Relaxed surfaces of WMgNa4O6 (Fdd2)

Miller indices refer to the conventional cell with roughly a = 6.3 Å, b = 9.0 Å, c = 18.8 Å. A slab's termination, or an adsorbate's site, needn't be the most stable one. Unless it was free, the lattice is the bulk crystal's, which may come from another functional.

A (103) slab (10 Mg, 40 Na, 60 O and 10 W atoms), relaxed in r2SCAN+rVV10 with the first 24 atoms held:
120
Lattice="8.9398 0 0 0 13.3287 0 0 0 24.2638" pbc="T T F"
O 2.225 6.329 11.851
O 0.01 12.993 11.851
Na 4.47 1.662 12.046
O 4.773 3.924 12.009
Na 6.705 8.326 12.046
O 6.402 10.589 12.009
Mg 0 1.757 12.145
O 8.637 3.844 12.086
W 6.705 3.956 12.121
Na 0 6.143 12.086
Mg 2.235 8.422 12.145
O 2.538 10.509 12.086
W 4.47 10.62 12.121
Na 2.235 12.808 12.086
O 6.794 2.025 12.177
Na 2.235 4.02 12.187
Na 4.47 6.266 12.213
O 4.381 8.689 12.177
Na 0 10.684 12.187
Na 6.705 12.93 12.213
O 6.714 5.902 12.265
O 4.46 12.567 12.265
O 2.146 1.781 12.413
O 0.089 8.446 12.413
O 6.114 1.802 7.307
O 5.061 8.466 7.307
O 2.573 1.738 7.404
Na 0.082 2.01 7.409
Na 2.149 4.107 7.439
Na 6.697 4.118 7.418
O 8.602 8.402 7.404
Na 2.153 8.674 7.409
Na 0.086 10.772 7.439
Na 4.478 10.783 7.418
O 8.884 4.269 7.487
Na 4.477 6.232 7.526
O 2.291 10.934 7.487
Na 6.697 12.897 7.526
O 4.39 3.747 7.814
Mg 8.927 6.18 7.789
O 6.843 6.595 7.758
O 6.785 10.412 7.814
Mg 2.248 12.845 7.789
O 4.332 13.259 7.758
W 4.383 1.835 7.903
W 6.792 8.499 7.903
O 2.14 6.412 7.972
O 0.095 13.076 7.972
O 4.42 1.895 9.733
O 6.754 8.559 9.733
Na 6.736 1.801 9.834
Na 8.908 3.948 9.757
O 4.199 6.181 9.833
O 0.31 6.264 9.823
Na 4.439 8.465 9.834
Na 2.267 10.612 9.757
O 6.975 12.845 9.833
O 1.925 12.928 9.823
Mg 4.466 4.146 9.944
O 2.359 4.343 9.937
W 2.237 6.273 9.879
Mg 6.709 10.811 9.944
O 8.815 11.007 9.937
W 8.938 12.938 9.879
O 8.904 1.54 10.043
Na 2.141 1.953 10.037
Na 6.734 6.224 9.976
O 2.271 8.205 10.043
Na 0.094 8.618 10.037
Na 4.441 12.888 9.976
O 6.565 4.044 10.191
O 4.609 10.708 10.191
O 6.682 4.057 14.06
O 4.493 10.721 14.06
Na 2.155 6.027 14.246
Na 0.08 12.691 14.246
O 4.186 1.523 14.323
O 0.309 1.625 14.255
Na 4.504 3.763 14.306
Mg 6.817 6.121 14.349
O 6.989 8.187 14.323
O 1.926 8.289 14.255
Na 6.671 10.428 14.306
Mg 4.357 12.785 14.349
W 2.225 1.668 14.368
O 2.289 3.623 14.446
O 8.856 6.4 14.412
W 0.01 8.333 14.368
O 8.886 10.287 14.446
O 2.318 13.064 14.412
Na 6.769 1.808 14.453
Na 8.922 3.958 14.515
O 4.523 6.131 14.51
Na 4.406 8.472 14.453
Na 2.253 10.622 14.515
O 6.652 12.795 14.51
O 2.261 1.784 16.282
W 4.479 6.036 16.324
O 8.914 8.448 16.282
W 6.696 12.7 16.324
Mg 2.127 3.891 16.495
O 6.376 6.021 16.453
Mg 0.108 10.555 16.495
O 4.798 12.685 16.453
O 2.596 5.948 16.55
O 8.579 12.612 16.55
Na 4.484 1.71 16.738
Na 6.691 8.375 16.738
Na 0.038 1.665 16.813
O 0.217 3.913 16.801
O 4.428 4.191 16.779
Na 0.045 6.11 16.763
Na 2.197 8.329 16.813
O 2.017 10.578 16.801
O 6.747 10.855 16.779
Na 2.19 12.774 16.763
O 6.718 1.143 16.865
O 4.457 7.808 16.865
Na 6.908 3.863 16.985
Na 4.266 10.527 16.985

A (010) slab (6 Mg, 24 Na, 36 O and 6 W atoms), relaxed in r2SCAN+rVV10:
72
Lattice="6.3785 0 0 -3.1893 9.2796 0 0 0 26.6002" pbc="T T F"
Na 3.293 0.071 7.535
Na 3.057 3.054 7.457
O 1.366 4.477 7.479
Na 3.055 6.018 7.467
Na -0.073 6.167 7.48
O 1.986 8.077 7.482
O 1.364 1.371 7.615
O 5.211 1.42 7.663
Mg 0.013 3.152 7.799
O -1.722 7.997 7.783
W 0.099 0.003 7.982
O 4.744 4.472 8.025
Na 1.565 4.718 9.775
O -3.101 9.214 9.792
Na 4.706 1.533 9.93
O -0.225 3.303 9.885
W 4.734 4.628 9.916
O -0.301 6.065 9.913
O 3.478 6.121 9.896
Na 1.577 7.544 9.928
Na 1.674 1.744 9.954
Mg -1.504 7.685 9.987
O 3.319 3.331 10.064
O -0.032 9.147 10.229
O 4.698 4.547 11.878
O -1.415 7.954 12.077
O 1.901 1.439 12.187
O 4.491 1.442 12.166
Na -0.015 2.988 12.172
Mg 3.188 3.128 12.184
Na 0.007 6.103 12.164
Na 3.174 6.298 12.165
W 0.012 9.267 12.181
Na 0.011 0.086 12.257
O 1.435 7.956 12.259
O 1.645 4.516 12.507
O 0.05 9.156 14.093
O 3.03 3.316 14.341
Na -1.583 4.726 14.343
Na 1.602 1.463 14.436
Na 4.769 1.659 14.435
W 1.607 4.627 14.419
O 0.307 6.079 14.413
O 2.896 6.081 14.434
Na -1.61 7.628 14.428
Mg 1.593 7.768 14.416
O 0.179 3.314 14.523
O 3.103 9.187 14.722
O 1.562 4.507 16.371
O 1.724 7.97 16.536
Mg 0.091 3.046 16.614
Na 0.079 6.384 16.646
O 1.294 1.426 16.688
O 5.072 1.481 16.704
Na 3.171 2.905 16.672
Na 3.111 6.173 16.67
O -1.819 7.943 16.715
W 3.14 9.268 16.684
Na 3.16 0.078 16.825
O -1.506 4.574 16.808
W -1.495 4.643 18.618
O 3.149 9.112 18.575
O -0.128 3.357 18.817
Mg -1.581 7.792 18.802
O 3.616 6.06 18.937
O -0.23 6.011 18.985
Na 4.649 1.378 19.133
Na 1.522 1.527 19.12
O 3.581 3.437 19.118
Na 1.698 4.711 19.065
Na 1.463 7.693 19.143
O -0.228 9.117 19.121

A (011) slab (6 Mg, 24 Na, 36 O and 6 W atoms), relaxed in r2SCAN+rVV10 with the first 24 atoms held:
72
Lattice="6.3785 0 0 0 10.3001 0 0 0 26.3557" pbc="T T F"
O 3.134 1.332 11.437
O 4.839 6.482 11.437
Na 4.784 2.905 11.859
Na 1.595 3.064 11.935
Na 3.189 8.055 11.859
Na 0 8.214 11.935
O 6.209 4.6 12.576
O 1.764 9.75 12.576
O 3.359 4.522 12.737
O 4.615 9.672 12.737
W 3.189 0.586 13.222
W 4.784 5.736 13.222
Na 0 0.669 13.262
Na 1.595 5.819 13.262
O 4.487 1.904 13.847
O 3.486 7.054 13.847
O 1.892 1.895 13.864
O 6.081 7.045 13.864
Na 0 3.279 14.52
Na 1.595 8.429 14.52
Mg 3.189 3.403 14.579
Mg 4.784 8.553 14.579
O 4.728 4.805 14.919
O 3.245 9.955 14.919
O 0.035 3.395 7.489
O 1.56 8.545 7.489
Na 1.537 4.969 7.754
Na 0.058 10.119 7.754
Na 4.914 5.147 7.894
Na 3.059 10.297 7.894
O 4.997 1.352 8.598
O 2.976 6.502 8.598
O 1.44 1.33 8.729
O 0.154 6.48 8.729
W 0.001 2.555 9.104
W 1.594 7.705 9.104
Na 3.214 2.539 9.396
Na 4.759 7.689 9.396
O 1.354 3.864 9.831
O 5.077 3.865 9.825
O 0.241 9.014 9.831
O 2.896 9.015 9.825
Na 4.825 0.085 10.485
Mg 1.512 0.2 10.514
Na 3.148 5.235 10.485
Mg 0.083 5.35 10.514
O 0.086 1.63 10.957
O 1.509 6.78 10.957
O 1.697 4.474 15.607
O 6.277 9.624 15.607
Na 1.592 0.933 15.832
Na 0.003 6.083 15.832
Na 4.777 1.108 15.947
Na 3.197 6.259 15.947
O 0.17 2.544 16.779
O 3.07 2.63 16.772
O 1.424 7.694 16.779
O 4.903 7.78 16.772
Na 4.799 3.973 17.085
Na 3.174 9.123 17.085
W 1.625 3.746 17.385
W 6.348 8.896 17.385
O 0.207 5.005 17.902
O 1.388 10.155 17.902
O 5.154 0.016 18.083
O 2.819 5.166 18.083
Mg 0.245 1.344 18.34
Mg 1.35 6.494 18.34
Na 3.184 1.196 18.678
Na 4.789 6.346 18.678
O 1.52 2.7 18.96
O 0.075 7.85 18.96

A (001) slab (4 Mg, 16 Na, 24 O and 4 W atoms), relaxed in r2SCAN+rVV10 with the first 24 atoms held:
48
Lattice="5.491 0 0 -1.7863 5.1924 0 0 0 32.0642" pbc="T T F"
Na -0.893 2.596 12.05
Mg 2.746 0 12.187
O 0.9 1.108 12.396
O 2.804 4.084 12.396
O 3.886 1.077 13.598
O -0.181 4.115 13.598
W 0 0 13.7
Na 1.852 2.596 13.792
O 0.746 1.062 15.159
Na -0.893 2.596 15.199
O 2.959 4.131 15.159
Na 2.746 0 15.375
Na 1.852 2.596 16.69
Mg 0 0 16.827
O 3.843 1.384 17.036
O -0.138 3.808 17.036
O 0.648 1.429 18.238
O 3.057 3.764 18.238
W -0.893 2.596 18.34
Na 2.746 0 18.432
O 3.837 1.546 19.798
Na 1.852 2.596 19.838
O -0.132 3.647 19.798
Na 0 0 20.014
Na 0 0 7.323
O 3.377 1.274 7.721
O 0.328 3.919 7.721
Mg 1.852 2.596 7.89
O 1.123 1.115 8.934
O 2.582 4.077 8.934
W 2.746 0 9.019
Na -0.893 2.596 9.084
O 3.494 1.056 10.459
O 0.211 4.137 10.459
Na 0 0 10.591
Na 1.852 2.596 10.854
Na 2.746 0 21.38
Mg -0.893 2.596 21.505
O 0.938 1.517 21.632
O 2.767 3.676 21.632
O 3.475 1.511 22.924
O 0.23 3.681 22.924
W 1.852 2.596 23.049
Na 0 0 23.06
O 1.115 1.481 24.358
O 2.59 3.711 24.358
Na 2.746 0 24.494
Na -0.893 2.596 24.595
